Relaxed structures from a DFT study of N on O's site in amorphous In-Ga-Zn oxide (In:Ga:Zn = 3:2:1)

They can include metastable forms and reference structures, such as a clean host or a free molecule. Learned potentials proposed many of the starting structures, and made any amorphous part.

A periodic cell (Ga24In36NO101Zn12, charge +1), relaxed in r2SCAN:
174
Lattice="13.0886 0 0 0 13.0886 0 0 0 13.0886" pbc="T T T"
O 2.753 0.618 0.07
O 5.134 2.901 0.097
O 8.297 9.953 0.061
O 3.008 10.787 0.116
O 3.777 5.345 0.355
Ga 7.554 8.291 0.381
O 10.62 0.37 0.47
In 12.58 7.334 0.545
O 3.215 8.119 0.61
O 10.732 8.32 0.797
O 0.082 1.183 0.939
O 11.655 5.393 1.058
O 5.418 10.332 1.149
In 7.129 11.52 1.123
O 8.013 4.742 1.186
O 0.462 9.184 1.208
Ga 8.399 2.855 1.264
O 10.21 3.126 1.275
O 5.643 0.097 1.436
Ga 1.815 1.489 1.426
Zn 4.647 6.842 1.384
In 3.733 12.201 1.444
In 4.238 3.807 1.743
Zn 11.544 1.851 1.823
O 2.172 3.27 1.792
In 0.694 4.729 1.761
O 10.86 10.791 1.886
O 7.766 7.634 2.121
Zn 2.098 8.372 2.193
Zn 10.165 12.528 2.269
O 0.758 6.712 2.418
O 5.486 5.404 2.469
Ga 7.264 5.861 2.52
O 2.834 0.576 2.64
In 10.548 4.57 2.722
In 9.836 8.229 2.704
O 8.341 12.016 2.673
O 7.671 2.2 2.807
In 12.617 10.131 2.831
Zn 4.955 9.569 2.918
Zn 5.937 1.264 3.007
O 12.428 3.638 2.957
O 4.037 7.887 3.151
O 11.249 0.641 3.327
O 3.707 11.082 3.278
O 10.036 6.322 3.519
O 4.628 2.696 3.592
O 0.53 11.736 3.719
O 1.248 9.077 3.816
O 11.336 8.98 4.018
Ga 12.838 0.237 4.083
O 0.878 1.699 4.059
O 6.293 10.466 4.083
O 7.445 5.311 4.268
O 9.804 3.461 4.443
Ga 7.717 12.065 4.403
In 2.974 1.512 4.489
Ga 8.436 2.201 4.549
Ga 0.232 3.359 4.539
In 0.681 7.086 4.491
O 6.044 13.042 4.48
O 1.171 4.944 4.702
O 8.751 8.382 4.722
In 5.765 4.169 4.839
In 2.151 10.75 4.773
Ga 4.798 11.672 4.789
Ga 3.981 7.171 4.858
O 8.816 0.436 4.994
O 3.979 5.265 4.975
In 8.895 6.344 5.326
O 3.24 12.743 5.444
O 6.856 2.509 5.469
In 6.953 9.111 5.496
O 5.587 7.479 5.689
In 10.246 9.629 5.673
O 8.423 10.916 5.742
O 2.407 7.401 5.781
O 4.072 10.245 5.795
O 12.479 0.255 5.933
Ga 2.546 4.612 5.924
O 2.27 2.746 6.104
O 12.387 3.248 6.116
Ga 10.595 3.687 6.144
O 12.832 7.317 6.288
In 10.375 0.28 6.382
O 10.398 5.486 6.443
Zn 6.11 1.061 6.477
O 0.977 10.417 6.529
O 11.121 11.272 6.538
O 9.658 2.312 6.853
O 5.911 4.659 6.989
O 7.873 6.932 7.112
Ga 12.87 11.716 7.074
O 5.982 12.329 7.105
In 0.36 1.731 7.204
Ga 6.102 6.48 7.184
In 1.245 8.5 7.281
Ga 11.443 6.766 7.373
O 10.353 8.33 7.407
Zn 3.066 12.702 7.406
O 6.737 9.547 7.539
Zn 4.997 10.429 7.473
O 2.479 5.02 7.721
In 7.833 11.459 7.793
O 1.161 12.89 7.808
O 4.113 1.219 7.879
O 9.262 12.986 8.146
O 11.752 1.174 8.398
O 6.686 1.811 8.385
Ga 6.285 3.654 8.511
Zn 0.681 4.82 8.478
In 8.255 8.31 8.644
In 8.749 1.937 8.706
N 12.024 5.598 8.795
O 5.383 6.976 8.775
O 12.795 8.347 8.791
O 2.731 8.44 8.756
O 3.879 11.335 8.766
O 0.87 2.929 8.895
In 3.027 2.651 8.997
O 8.093 3.981 9.044
In 3.363 6.404 9.027
O 9.158 10.225 9.006
O 12.263 11.428 8.966
O 11.085 4.454 9.082
In 11.167 9.615 9.066
In 5.367 0.064 9.197
O 4.75 3.852 9.514
O 6.929 11.905 9.658
In 10.742 12.756 9.72
Ga 9.402 5.012 9.77
O 9.395 6.838 9.781
Ga 3.196 9.936 9.826
In 0.902 12.489 9.917
In 11.925 2.45 10.034
O 2.397 0.795 10.068
O 1.529 5.724 10.192
In 12.942 6.998 10.34
O 9.892 1.555 10.436
O 7.398 8.766 10.54
O 1.678 10.683 10.554
In 5.807 7.48 10.886
O 12.507 0.512 11.001
O 4.017 6.347 10.997
In 7.991 10.798 11.023
O 4.942 0.944 11.063
O 10.799 9.09 11.124
O 4.364 9.248 11.09
O 2.83 3.184 11.277
O 9.878 11.774 11.386
Zn 1.177 4.145 11.512
O 6.539 5.41 11.463
Ga 9.956 7.509 11.462
Ga 3.205 1.347 11.597
O 9.52 4.563 11.634
O 12.402 3.567 11.683
In 4.699 4.35 11.664
O 11.493 6.475 11.773
O 0.823 8.048 11.919
Zn 9.198 0.59 12.204
In 2.481 6.703 12.325
O 7.44 12.497 12.409
Ga 11.204 4.71 12.484
Ga 8.008 5.264 12.485
In 1.163 10.101 12.518
O 8.587 7.039 12.574
O 12.59 11.349 12.635
In 6.164 1.121 12.711
Ga 12.297 0.065 12.811
O 7.992 2.084 12.785
O 0.912 5.494 12.942
Ga 4.349 9.457 12.948
In 10.678 10.333 12.927
O 5.793 7.925 13.06

A periodic cell (Ga24In36NO101Zn12, charge +1), relaxed in HSE06:
174
Lattice="13.0886 0 0 0 13.0886 0 0 0 13.0886" pbc="T T T"
O 8.286 9.954 0.049
O 2.764 0.621 0.099
O 5.132 2.901 0.085
O 2.998 10.78 0.146
O 3.776 5.338 0.339
Ga 7.554 8.295 0.377
O 10.621 0.382 0.457
In 12.581 7.341 0.548
O 3.215 8.112 0.607
O 10.745 8.33 0.828
O 0.086 1.169 0.932
O 11.659 5.397 1.052
O 5.422 10.329 1.149
In 7.12 11.521 1.106
O 8.002 4.741 1.173
O 0.458 9.185 1.204
Ga 8.402 2.865 1.257
O 10.208 3.126 1.31
O 5.634 0.093 1.424
Ga 1.81 1.494 1.438
Zn 4.646 6.841 1.373
In 3.724 12.209 1.453
In 4.243 3.807 1.726
Zn 11.538 1.829 1.81
O 2.175 3.277 1.786
In 0.708 4.742 1.767
O 10.931 10.851 1.821
O 7.774 7.62 2.11
Zn 2.089 8.373 2.191
Zn 10.155 12.526 2.26
O 5.487 5.402 2.44
O 0.756 6.714 2.43
Ga 7.263 5.85 2.518
O 2.829 0.582 2.648
In 10.583 4.561 2.732
In 9.828 8.177 2.708
O 8.333 11.978 2.663
O 7.674 2.189 2.788
In 12.61 10.134 2.823
Zn 4.951 9.585 2.925
Zn 5.934 1.264 3.004
O 12.46 3.668 2.974
O 4.044 7.894 3.155
O 11.248 0.632 3.326
O 3.698 11.094 3.283
O 10.001 6.287 3.521
O 4.629 2.707 3.582
O 0.508 11.729 3.747
O 1.228 9.085 3.812
O 11.275 9.027 3.981
Ga 12.829 0.238 4.099
O 0.872 1.694 4.063
O 6.283 10.459 4.114
O 7.422 5.316 4.272
O 9.808 3.446 4.439
Ga 7.705 12.039 4.391
In 2.968 1.52 4.484
Ga 8.44 2.192 4.518
In 0.722 7.086 4.5
O 6.044 13.03 4.472
Ga 0.268 3.366 4.553
O 1.194 4.959 4.708
O 8.742 8.353 4.746
In 2.138 10.747 4.772
Ga 4.779 11.685 4.791
In 5.763 4.161 4.852
Ga 3.996 7.184 4.862
O 8.798 0.427 4.98
O 4.004 5.282 4.997
In 8.876 6.324 5.34
O 6.868 2.509 5.447
O 3.244 12.769 5.447
In 6.962 9.104 5.502
O 5.591 7.49 5.711
In 10.236 9.619 5.673
O 8.428 10.91 5.738
O 2.421 7.455 5.765
O 4.046 10.276 5.8
O 12.456 0.27 5.95
Ga 2.565 4.625 5.93
O 2.278 2.77 6.067
O 12.401 3.253 6.115
Ga 10.605 3.67 6.129
O 12.846 7.319 6.281
In 10.35 0.247 6.351
O 10.397 5.471 6.428
Zn 6.18 1.041 6.461
O 0.974 10.425 6.532
O 11.124 11.27 6.497
O 9.692 2.288 6.853
O 5.927 4.651 7.002
O 7.87 6.918 7.134
Ga 12.859 11.719 7.069
O 6.006 12.33 7.114
In 0.335 1.734 7.227
Ga 6.098 6.475 7.197
In 1.237 8.513 7.279
Ga 11.451 6.753 7.354
O 10.376 8.324 7.395
Zn 3.055 12.705 7.412
O 6.745 9.548 7.53
Zn 5.001 10.435 7.464
O 2.459 5.117 7.693
In 7.843 11.445 7.796
O 1.144 12.894 7.817
O 4.096 1.199 7.944
O 9.276 12.974 8.134
O 11.767 1.197 8.441
O 6.707 1.801 8.37
Ga 6.29 3.637 8.518
Zn 0.692 4.823 8.48
In 8.243 8.307 8.648
In 8.764 1.931 8.686
N 12.019 5.602 8.794
O 5.366 6.973 8.778
O 12.805 8.363 8.804
O 2.716 8.459 8.753
O 3.892 11.33 8.771
O 0.914 2.933 8.876
In 3.344 6.441 9.03
O 9.161 10.199 8.988
O 12.236 11.428 8.952
In 3.031 2.604 9.065
O 8.103 3.963 9.052
O 11.099 4.486 9.099
In 11.165 9.604 9.065
In 5.385 0.052 9.198
O 4.763 3.807 9.533
O 6.943 11.897 9.653
In 10.738 12.759 9.719
Ga 9.403 5.011 9.765
O 9.378 6.836 9.781
Ga 3.191 9.948 9.83
In 0.877 12.481 9.92
O 2.355 0.784 10.123
In 11.912 2.442 10.067
O 1.523 5.732 10.199
In 12.946 7.001 10.332
O 9.882 1.55 10.422
O 7.375 8.771 10.527
O 1.681 10.697 10.564
In 5.791 7.486 10.888
O 12.491 0.503 11.006
O 4.005 6.349 10.99
In 7.991 10.792 11.021
O 4.938 0.904 11.075
O 10.78 9.092 11.12
O 4.346 9.251 11.101
O 2.838 3.167 11.292
Ga 9.951 7.506 11.447
O 9.871 11.765 11.37
Zn 1.189 4.152 11.516
O 6.531 5.425 11.472
Ga 3.211 1.326 11.621
O 9.526 4.587 11.637
O 12.402 3.582 11.673
In 4.701 4.354 11.66
O 11.501 6.497 11.768
O 0.822 8.044 11.923
Zn 9.191 0.586 12.197
In 2.48 6.705 12.326
O 7.434 12.495 12.406
Ga 11.218 4.739 12.471
Ga 8.006 5.281 12.481
In 1.167 10.097 12.519
O 8.592 7.05 12.571
O 12.598 11.339 12.59
In 6.162 1.121 12.71
Ga 12.294 0.045 12.813
O 7.984 2.075 12.794
In 10.69 10.327 12.912
O 0.921 5.497 12.953
Ga 4.342 9.46 12.955
O 5.796 7.932 13.053

A periodic cell (Ga24In36NO101Zn12, net moment 1 μB), relaxed in r2SCAN:
174
Lattice="13.0886 0 0 0 13.0886 0 0 0 13.0886" pbc="T T T"
O 8.297 9.937 0.049
O 2.789 0.624 0.084
O 5.098 2.886 0.095
O 3.033 10.79 0.151
O 10.615 0.403 0.445
O 3.756 5.337 0.361
Ga 7.587 8.263 0.354
In 12.581 7.335 0.536
O 3.231 8.114 0.602
O 10.756 8.346 0.824
O 0.089 1.2 0.894
O 11.642 5.393 1.051
In 7.146 11.509 1.119
O 8.02 4.734 1.187
O 0.474 9.189 1.198
O 5.434 10.331 1.159
Ga 8.404 2.847 1.325
O 10.209 3.123 1.325
Ga 1.815 1.487 1.413
Zn 4.649 6.837 1.368
O 5.672 0.106 1.471
In 3.758 12.22 1.469
In 4.226 3.799 1.744
Zn 11.557 1.855 1.794
O 2.162 3.264 1.811
In 0.687 4.728 1.753
O 10.961 10.889 1.782
O 7.779 7.611 2.103
Zn 2.11 8.38 2.182
Zn 10.173 12.554 2.248
O 0.781 6.708 2.424
O 5.475 5.398 2.454
Ga 7.252 5.846 2.5
O 2.784 0.564 2.658
In 9.824 8.214 2.704
O 8.378 11.956 2.67
In 10.554 4.557 2.765
In 12.629 10.16 2.801
O 7.729 2.216 2.894
Zn 4.965 9.566 2.926
O 12.445 3.651 2.969
Zn 6.009 1.28 3.057
O 4.038 7.886 3.154
O 11.268 0.661 3.301
O 3.74 11.096 3.289
O 10.097 6.339 3.537
O 4.631 2.682 3.583
O 0.547 11.761 3.689
O 1.262 9.099 3.801
O 11.273 9.094 3.965
Ga 12.837 0.246 4.084
O 0.863 1.72 4.131
O 6.306 10.437 4.094
O 7.424 5.314 4.253
Ga 7.754 12.056 4.401
In 2.968 1.517 4.498
O 9.824 3.562 4.546
In 0.709 7.102 4.487
O 6.083 13.016 4.482
Ga 0.18 3.377 4.581
Ga 8.516 2.226 4.688
O 8.752 8.351 4.731
In 2.164 10.787 4.749
In 5.752 4.152 4.833
O 1.117 4.96 4.8
Ga 4.833 11.663 4.821
O 3.948 5.251 4.941
Ga 3.978 7.159 4.858
O 8.872 0.403 4.969
In 8.904 6.298 5.304
O 3.264 12.748 5.449
O 6.837 2.489 5.464
In 6.956 9.076 5.501
O 5.577 7.452 5.7
In 10.238 9.644 5.666
O 8.428 10.9 5.75
O 2.409 7.397 5.798
O 4.076 10.232 5.798
O 12.465 0.21 5.925
Ga 2.55 4.601 5.95
O 2.31 2.74 6.136
O 12.354 3.224 6.167
O 12.77 7.573 6.18
In 10.367 0.256 6.443
Ga 10.58 3.704 6.364
Zn 6.141 1.043 6.496
O 10.427 5.533 6.457
O 1.026 10.487 6.52
O 11.116 11.23 6.638
O 9.497 2.277 6.723
O 5.844 4.628 6.974
O 7.871 6.89 7.091
Ga 12.877 11.727 7.101
O 5.973 12.302 7.087
In 0.324 1.707 7.216
Ga 6.102 6.441 7.188
Ga 11.461 6.854 7.266
In 1.278 8.568 7.264
O 10.333 8.363 7.414
Zn 3.062 12.691 7.412
O 6.743 9.515 7.54
Zn 5 10.402 7.481
O 2.501 4.992 7.751
In 7.816 11.446 7.802
O 1.162 12.913 7.832
O 4.104 1.204 7.906
O 9.194 13.004 8.167
O 11.671 1.112 8.33
O 6.692 1.776 8.379
Ga 6.199 3.603 8.502
Zn 0.675 4.813 8.499
In 8.28 8.271 8.624
In 8.792 2.058 8.712
N 12.289 5.957 8.665
O 2.771 8.446 8.748
O 10.576 3.786 8.84
O 5.397 6.947 8.78
O 12.93 8.609 8.832
O 3.883 11.331 8.756
O 0.829 2.933 8.887
In 2.982 2.639 8.983
In 3.369 6.398 9.038
In 11.164 9.667 9.029
O 9.14 10.219 9.011
O 12.27 11.472 8.998
O 7.891 4.006 9.139
In 5.377 0.065 9.205
O 4.686 3.835 9.519
Ga 9.394 4.901 9.692
O 9.414 6.743 9.719
O 6.861 11.814 9.663
In 10.687 12.735 9.72
Ga 3.218 9.941 9.832
In 11.786 2.451 9.988
In 0.88 12.5 9.951
O 2.379 0.806 10.094
O 1.554 5.766 10.237
In 13.009 7.152 10.311
O 9.807 1.457 10.477
O 7.445 8.707 10.537
O 1.727 10.717 10.575
In 5.827 7.458 10.89
O 12.467 0.556 10.971
O 4.036 6.352 11.006
In 7.988 10.765 11.02
O 4.946 0.945 11.073
O 10.809 9.047 11.076
O 4.395 9.258 11.095
O 2.803 3.194 11.3
Ga 9.964 7.452 11.371
O 9.876 11.715 11.392
Zn 1.141 4.154 11.48
O 6.521 5.408 11.531
Ga 3.212 1.368 11.604
O 12.374 3.593 11.607
O 9.549 4.565 11.608
In 4.684 4.344 11.666
O 11.546 6.503 11.736
O 0.861 8.084 11.937
Zn 9.169 0.594 12.207
In 2.479 6.689 12.317
Ga 11.232 4.753 12.448
O 7.437 12.495 12.406
Ga 8.038 5.235 12.472
In 1.194 10.132 12.527
O 12.619 11.376 12.537
O 8.635 7.014 12.557
In 6.157 1.12 12.731
Ga 12.277 0.081 12.774
O 7.974 2.089 12.845
O 0.896 5.499 12.944
In 10.709 10.313 12.88
Ga 4.37 9.457 12.953
O 5.813 7.924 13.061

A periodic cell (Ga24In36NO101Zn12, net moment 1 μB), relaxed in HSE06:
174
Lattice="13.0886 0 0 0 13.0886 0 0 0 13.0886" pbc="T T T"
O 8.282 9.943 0.041
O 2.789 0.622 0.12
O 5.104 2.89 0.08
O 3.016 10.782 0.176
O 3.759 5.332 0.346
O 10.609 0.396 0.447
Ga 7.579 8.274 0.358
In 12.589 7.341 0.537
O 3.228 8.107 0.594
O 10.765 8.344 0.838
O 0.089 1.169 0.912
O 11.657 5.408 1.054
In 7.133 11.515 1.101
O 8.023 4.737 1.191
O 0.466 9.192 1.194
O 5.43 10.337 1.154
Ga 8.424 2.859 1.307
O 10.227 3.13 1.336
O 5.661 0.103 1.447
Ga 1.807 1.489 1.441
Zn 4.652 6.84 1.356
In 3.751 12.223 1.472
In 4.24 3.803 1.727
O 10.997 10.905 1.749
Zn 11.547 1.826 1.796
O 2.174 3.27 1.805
In 0.714 4.745 1.768
O 7.786 7.611 2.098
Zn 2.105 8.39 2.172
Zn 10.163 12.531 2.247
O 5.49 5.403 2.417
O 0.786 6.721 2.425
Ga 7.263 5.845 2.51
O 2.806 0.573 2.664
In 9.825 8.178 2.702
O 8.36 11.929 2.658
In 10.605 4.559 2.761
In 12.622 10.159 2.801
O 7.736 2.19 2.852
Zn 4.965 9.594 2.932
Zn 5.999 1.278 3.036
O 12.489 3.689 3
O 4.056 7.905 3.151
O 11.255 0.64 3.31
O 3.73 11.114 3.296
O 10.031 6.304 3.523
O 4.646 2.701 3.568
O 0.515 11.752 3.729
O 1.252 9.117 3.79
O 11.235 9.109 3.942
Ga 12.823 0.25 4.105
O 0.865 1.702 4.094
O 6.3 10.445 4.122
O 7.407 5.321 4.267
Ga 7.73 12.026 4.386
In 2.972 1.525 4.49
O 9.833 3.517 4.487
In 0.75 7.117 4.486
O 6.076 13.017 4.472
Ga 8.51 2.205 4.617
Ga 0.274 3.378 4.595
In 5.754 4.149 4.845
O 1.154 4.997 4.78
O 8.747 8.337 4.751
In 2.154 10.788 4.753
Ga 4.809 11.687 4.826
O 3.991 5.292 4.944
Ga 4.004 7.192 4.856
O 8.834 0.394 4.963
In 8.882 6.3 5.32
O 6.868 2.502 5.438
In 6.966 9.085 5.509
O 3.259 12.773 5.458
O 5.591 7.477 5.721
In 10.233 9.635 5.664
O 8.434 10.896 5.744
O 2.43 7.468 5.769
O 4.059 10.266 5.802
O 12.44 0.248 5.949
Ga 2.584 4.647 5.934
O 2.315 2.803 6.032
O 12.39 3.234 6.151
Ga 10.604 3.68 6.24
O 12.793 7.551 6.173
In 10.337 0.228 6.404
O 10.431 5.505 6.42
Zn 6.249 1.023 6.468
O 1.018 10.491 6.523
O 11.123 11.244 6.566
O 9.562 2.266 6.716
O 5.852 4.626 6.984
O 7.872 6.876 7.118
Ga 12.863 11.731 7.093
O 6 12.309 7.092
Ga 6.099 6.44 7.198
Ga 11.467 6.832 7.236
In 0.265 1.712 7.274
In 1.269 8.576 7.263
O 10.357 8.35 7.397
Zn 3.044 12.698 7.428
O 6.756 9.522 7.534
Zn 5.007 10.413 7.475
O 2.487 5.123 7.699
In 7.83 11.435 7.803
O 1.134 12.916 7.846
O 4.076 1.187 7.977
O 9.207 12.999 8.141
O 11.675 1.13 8.409
O 6.718 1.774 8.351
Ga 6.194 3.588 8.506
Zn 0.706 4.815 8.485
In 8.274 8.267 8.632
In 8.827 2.086 8.689
N 12.296 5.956 8.651
O 2.756 8.468 8.746
O 5.385 6.948 8.784
O 12.932 8.596 8.841
O 3.894 11.328 8.76
O 0.905 2.941 8.855
O 10.541 3.758 8.943
In 3.356 6.439 9.038
In 11.168 9.635 9.042
O 9.154 10.195 8.99
O 12.231 11.46 8.977
In 2.987 2.581 9.077
In 5.405 0.066 9.196
O 7.874 3.995 9.161
O 4.688 3.796 9.534
Ga 9.362 4.896 9.732
O 9.397 6.738 9.734
O 6.882 11.816 9.657
In 10.662 12.719 9.713
Ga 3.207 9.958 9.834
In 0.837 12.489 9.957
In 11.718 2.426 10.073
O 2.324 0.782 10.162
O 1.549 5.762 10.242
In 13.013 7.137 10.309
O 9.768 1.419 10.474
O 7.416 8.718 10.519
O 1.716 10.725 10.582
In 5.811 7.466 10.892
O 12.437 0.53 10.996
O 4.024 6.355 10.998
In 7.982 10.758 11.018
O 4.938 0.91 11.08
O 10.798 9.037 11.079
O 4.374 9.265 11.102
O 2.809 3.167 11.32
Ga 9.966 7.44 11.376
O 9.868 11.686 11.381
Zn 1.147 4.151 11.489
O 6.51 5.427 11.547
Ga 3.212 1.335 11.636
O 12.373 3.589 11.63
O 9.54 4.59 11.649
In 4.683 4.348 11.66
O 11.553 6.503 11.734
O 0.857 8.073 11.94
Zn 9.156 0.575 12.21
In 2.478 6.685 12.317
O 7.427 12.492 12.4
Ga 11.238 4.764 12.459
Ga 8.023 5.263 12.491
In 1.192 10.123 12.526
O 12.617 11.355 12.524
O 8.628 7.035 12.557
In 6.157 1.125 12.722
Ga 12.271 0.052 12.794
O 7.97 2.077 12.853
In 10.713 10.3 12.873
O 0.909 5.495 12.957
Ga 4.358 9.461 12.956
O 5.812 7.938 13.054

A periodic cell (Ga24In36NO101Zn12, charge -1), relaxed in r2SCAN:
174
Lattice="13.0886 0 0 0 13.0886 0 0 0 13.0886" pbc="T T T"
O 5.848 7.868 0.003
O 2.792 0.618 0.146
O 5.101 2.863 0.135
O 8.324 9.93 0.082
O 3.072 10.759 0.22
O 10.54 0.487 0.447
O 3.738 5.297 0.372
Ga 7.612 8.254 0.375
In 12.6 7.356 0.515
O 3.249 8.075 0.618
O 10.83 8.459 0.918
O 0.047 1.098 0.964
O 11.588 5.451 1.027
O 8.016 4.729 1.234
O 0.527 9.193 1.179
O 5.482 10.252 1.22
In 7.151 11.487 1.159
Ga 8.391 2.82 1.342
O 10.191 3.122 1.336
Zn 4.616 6.8 1.388
O 11.468 11.318 1.417
O 5.668 0.07 1.514
Ga 1.765 1.451 1.456
In 3.745 12.204 1.539
Zn 11.513 1.829 1.812
O 2.108 3.241 1.818
In 4.175 3.752 1.761
In 0.653 4.734 1.799
O 7.794 7.583 2.128
Zn 2.113 8.348 2.215
Zn 10.205 12.51 2.237
O 5.426 5.36 2.467
Ga 7.191 5.839 2.516
O 0.763 6.708 2.466
O 2.753 0.552 2.707
In 12.677 10.224 2.743
O 8.457 11.85 2.694
In 10.515 4.571 2.757
In 9.802 8.18 2.758
O 7.73 2.165 2.901
O 12.405 3.671 3.007
Zn 4.96 9.526 2.996
Zn 6.007 1.268 3.102
O 3.974 7.866 3.214
O 3.742 11.072 3.344
O 11.235 0.646 3.355
O 4.597 2.662 3.613
O 10.324 6.378 3.615
O 10.94 9.648 3.697
O 1.208 9.106 3.796
O 0.575 11.767 3.768
Ga 12.822 0.239 4.123
O 0.812 1.743 4.159
O 6.319 10.349 4.162
O 7.316 5.423 4.293
Ga 7.822 12.007 4.432
In 2.921 1.486 4.549
O 9.631 3.769 4.525
In 0.604 7.127 4.528
O 6.127 12.947 4.467
Ga 0.094 3.387 4.647
Ga 8.532 2.3 4.716
In 5.7 4.161 4.85
O 8.871 8.209 4.823
In 2.147 10.721 4.838
O 1.025 4.975 4.922
Ga 3.887 7.172 4.939
Ga 4.851 11.62 4.874
O 8.838 0.442 5.04
O 3.883 5.254 4.99
In 9.001 6.071 5.298
O 6.816 2.494 5.447
In 7.07 8.968 5.517
O 3.288 12.731 5.505
In 10.419 9.516 5.688
O 5.498 7.478 5.764
O 12.273 7.935 5.793
O 4.043 10.19 5.817
O 8.48 10.844 5.761
O 2.275 7.38 5.856
O 12.472 0.181 5.974
Ga 2.504 4.579 6.016
O 2.261 2.711 6.167
O 12.332 3.172 6.258
In 10.393 0.252 6.446
Zn 6.226 0.969 6.416
O 10.475 5.515 6.627
O 1.014 10.382 6.608
O 11.132 11.174 6.701
O 9.517 2.344 6.767
Ga 10.713 3.721 6.95
O 5.843 4.619 6.986
O 7.876 6.867 7.054
O 5.965 12.27 7.057
Ga 6.106 6.437 7.192
Ga 11.519 6.925 7.196
Ga 12.893 11.672 7.16
In 0.36 1.667 7.28
In 1.089 8.421 7.437
O 6.759 9.473 7.544
Zn 5.005 10.306 7.466
Zn 3.027 12.649 7.47
O 10.331 8.36 7.567
O 2.668 4.827 7.846
In 7.813 11.407 7.779
O 1.144 12.866 7.903
O 4.002 1.176 8.023
N 13.044 6.517 8.148
O 9.198 12.976 8.147
O 11.629 1.206 8.345
O 6.624 1.744 8.329
Ga 6.194 3.586 8.495
Zn 0.697 4.842 8.48
In 8.301 8.239 8.618
In 8.684 1.93 8.687
O 3.942 11.278 8.75
O 5.422 6.912 8.808
O 2.765 8.398 8.806
O 0.78 2.992 8.927
O 10.752 3.94 8.885
O 12.204 11.593 9.037
In 2.96 2.68 9.054
O 7.943 3.932 9.077
In 3.377 6.373 9.069
O 12.999 9.028 9.116
In 11.113 9.768 9.075
O 9.083 10.232 9.055
In 5.339 0.029 9.204
O 4.756 3.772 9.599
Ga 9.37 4.861 9.723
O 9.392 6.692 9.723
O 6.895 11.863 9.658
Ga 3.271 9.899 9.838
In 10.662 12.814 9.765
In 11.827 2.453 10.048
In 0.781 12.433 10.112
O 2.207 0.832 10.178
In 0.001 7.234 10.19
O 1.573 5.732 10.319
O 9.732 1.527 10.46
O 7.481 8.668 10.567
O 1.881 10.756 10.63
In 5.847 7.437 10.909
O 4.068 6.322 11.034
In 7.985 10.756 11.019
O 12.356 0.612 11.053
O 4.888 0.865 11.105
O 10.688 9.075 11.1
O 4.452 9.24 11.132
O 2.82 3.177 11.332
Ga 9.95 7.437 11.341
O 9.85 11.758 11.415
Zn 1.161 4.151 11.524
O 6.571 5.382 11.548
Ga 3.158 1.321 11.629
O 12.393 3.613 11.647
O 9.567 4.557 11.619
O 11.588 6.53 11.618
In 4.718 4.32 11.702
O 0.881 8.068 11.931
Zn 9.121 0.627 12.207
O 12.73 11.398 12.175
In 2.475 6.658 12.313
Ga 11.266 4.812 12.418
O 7.407 12.472 12.436
Ga 8.068 5.23 12.52
In 1.251 10.111 12.51
O 8.707 6.998 12.621
In 6.111 1.08 12.756
In 10.745 10.315 12.827
O 7.915 2.099 12.853
Ga 12.2 13.054 12.862
O 0.878 5.506 13.002
Ga 4.402 9.428 12.996
